Relaxed point defects in SiO2 (Pm-3m)

Each is one defect in a periodic cell, named by the atoms that it adds and removes. Nearby atoms may have rearranged, and its site needn't be the most stable one. Unless it was free, the lattice is the bulk crystal's, which may come from another functional.

V in place of one Si atom (O48Si23V, charge +1), loosely relaxed in HSE06:
72
Lattice="11.9094 0 0 0 11.9094 0 0 0 11.9094" pbc="T T T"
Si 4.384 2.177 0.01
Si 7.53 2.177 0.008
O 5.957 2.508 0.035
O 3.562 3.551 0.012
O 8.352 3.551 0.008
Si 2.212 4.4 -0.001
Si 9.702 4.4 0.002
O 2.543 5.969 0.025
O 9.372 5.968 0.026
O 5.956 9.38 0.017
O 3.989 1.32 1.329
O 7.925 1.319 1.326
O 1.331 4.026 1.317
O 10.575 4.024 1.324
O 1.329 7.952 1.278
O 10.584 7.954 1.277
O 4.003 10.58 1.314
O 7.91 10.579 1.313
Si 0.001 4.478 2.085
Si 0.001 7.601 2.115
Si 7.524 11.899 2.149
Si 4.389 11.899 2.151
O 5.957 0.004 2.491
O 0 6.023 2.455
O 0.004 3.678 3.528
O 0.002 8.394 3.502
O 3.588 11.883 3.548
O 8.326 11.883 3.546
O 1.375 1.294 4.023
O 10.54 1.295 4.019
O 1.318 10.595 4.032
O 10.597 10.596 4.034
V 0.002 2.22 4.386
Si 0.002 9.716 4.385
Si 2.261 11.831 4.408
Si 9.653 11.832 4.406
O 0.003 9.341 5.941
O 2.562 0.011 5.97
O 9.352 0.015 5.968
O 11.908 2.539 6.041
Si 0.002 9.699 7.512
Si 2.2 11.874 7.546
Si 9.712 11.873 7.545
Si 0.001 2.131 7.661
O 1.332 1.285 7.906
O 10.581 1.283 7.91
O 1.322 10.565 7.861
O 10.589 10.563 7.858
O 0.002 8.343 8.345
O 0 3.509 8.431
O 3.553 11.899 8.378
O 8.358 11.898 8.375
O 0.001 5.944 9.346
O 5.956 0.022 9.37
Si 4.394 0.007 9.742
Si 7.518 0.006 9.74
Si 0.002 7.512 9.711
Si 0.003 4.4 9.767
O 4.019 1.326 10.597
O 7.893 1.325 10.595
O 1.33 4.038 10.607
O 10.592 4.037 10.615
O 1.327 7.867 10.56
O 10.585 7.868 10.56
O 4.032 10.596 10.592
O 7.88 10.595 10.59
Si 2.193 7.54 11.883
Si 9.72 7.54 11.882
O 3.559 8.362 11.88
O 8.352 8.36 11.879
Si 4.389 9.726 11.902
Si 7.524 9.725 11.901

V in place of one Si atom (O48Si23V, atomic moments summing to 0.9 μB), loosely relaxed in HSE06:
72
Lattice="11.9094 0 0 0 11.9094 0 0 0 11.9094" pbc="T T T"
Si 4.346 2.14 0.006
Si 7.487 2.204 0.03
O 5.91 2.536 0.037
O 3.469 3.481 0.031
Si 9.667 4.426 0.001
O 8.304 3.584 0.05
Si 2.149 4.38 0.127
O 2.56 5.939 0.144
O 9.333 5.997 0.087
O 10.611 4.021 1.244
O 1.335 8.02 1.232
O 3.987 1.233 1.297
O 7.867 1.326 1.334
O 10.583 8.042 1.252
O 4.007 10.507 1.313
O 7.917 10.588 1.302
O 1.339 4.003 1.478
Si 0.006 7.654 2.074
Si 11.858 4.488 2.155
Si 4.376 11.831 2.161
Si 7.518 11.892 2.166
O 11.887 6.074 2.328
O 5.946 11.864 2.495
O 0.026 8.414 3.476
O 11.674 3.834 3.612
O 3.589 11.793 3.556
O 8.316 11.87 3.552
O 1.456 1.342 3.912
O 10.557 1.244 3.992
O 10.533 10.535 4.072
O 1.28 10.628 4.085
V 0.034 2.275 4.38
Si 11.89 9.722 4.391
Si 2.222 11.9 4.384
Si 9.674 11.861 4.397
O 11.899 9.277 5.936
O 2.552 0.078 5.957
O 9.309 11.902 5.964
O 0.284 2.58 6.095
Si 0.025 9.691 7.49
Si 2.223 11.855 7.529
Si 9.752 11.907 7.511
Si 0.092 2.126 7.63
O 10.622 1.318 7.824
O 1.387 10.502 7.799
O 10.642 10.598 7.84
O 1.347 1.2 8.039
O 3.603 11.843 8.336
O 8.428 0.034 8.405
O 0.007 8.356 8.364
O 0.06 3.442 8.52
O 5.984 0.04 9.342
O 11.905 5.914 9.273
Si 7.544 0.05 9.735
Si 0.019 7.467 9.689
Si 4.419 11.907 9.711
Si 11.858 4.393 9.788
O 10.457 4.109 10.538
O 1.365 7.753 10.533
O 4.026 1.32 10.558
O 7.868 1.376 10.604
O 10.611 7.805 10.556
O 4.071 10.596 10.586
O 7.885 10.638 10.59
O 1.185 4.097 10.777
O 3.587 8.322 11.819
O 8.371 8.39 11.823
Si 2.212 7.505 11.885
Si 9.728 7.554 11.882
O 5.976 9.362 11.906
Si 4.405 9.696 11.883
Si 7.536 9.747 11.887

V in place of one Si atom (O48Si23V, charge -1, atomic moments summing to 1.9 μB), loosely relaxed in HSE06:
72
Lattice="11.9094 0 0 0 11.9094 0 0 0 11.9094" pbc="T T T"
O 5.956 9.356 0.022
Si 4.374 2.155 0.053
Si 7.531 2.159 0.063
O 5.952 2.509 0.086
O 3.534 3.526 0.071
O 8.365 3.534 0.078
Si 2.187 4.407 0.109
Si 9.718 4.408 0.095
O 2.566 5.981 0.137
O 9.347 5.983 0.131
O 1.335 8.137 1.179
O 10.57 8.138 1.184
O 3.989 1.245 1.334
O 7.918 1.258 1.349
O 3.962 10.519 1.305
O 7.95 10.532 1.289
O 1.327 4.035 1.411
O 10.603 4.032 1.379
Si 11.908 7.735 2.005
Si -0.001 4.549 2.208
O 11.908 6.155 2.154
Si 4.37 11.822 2.18
Si 7.541 11.824 2.18
O 5.956 11.811 2.422
O -0.001 8.46 3.424
O 3.651 11.744 3.602
O 8.267 11.726 3.596
O 11.895 4.046 3.693
O 1.508 1.319 3.825
O 10.38 1.342 3.855
O 1.352 10.59 4.11
O 10.588 10.613 4.11
V 0.001 2.304 4.309
Si 2.233 0.027 4.371
Si 9.676 0.027 4.374
Si 0.008 9.752 4.38
O 0.004 9.237 5.91
O 2.549 0.081 5.968
O 9.347 0.065 5.968
O 0.044 2.419 6.139
Si 0.004 9.668 7.459
Si 2.186 11.875 7.528
Si 9.734 11.879 7.524
Si 0.018 2.073 7.66
O 1.344 10.511 7.786
O 10.579 10.518 7.788
O 10.599 1.216 8.048
O 1.326 1.204 8.086
O 0.001 8.327 8.335
O 3.561 11.858 8.363
O 8.369 11.876 8.375
O 0.01 3.406 8.548
O 5.96 0.072 9.339
O 11.908 5.888 9.269
Si 4.397 0.033 9.719
Si 7.522 0.035 9.723
Si 0.002 7.444 9.661
Si 11.903 4.366 9.801
O 1.339 7.76 10.51
O 10.58 7.768 10.515
O 4.036 1.347 10.597
O 7.876 1.341 10.615
O 4.08 10.621 10.588
O 7.834 10.611 10.575
O 1.311 4.108 10.698
O 10.562 4.104 10.664
O 3.578 8.344 11.77
O 8.332 8.343 11.768
Si 2.197 7.539 11.86
Si 9.714 7.542 11.859
Si 4.39 9.717 11.885
Si 7.521 9.717 11.877
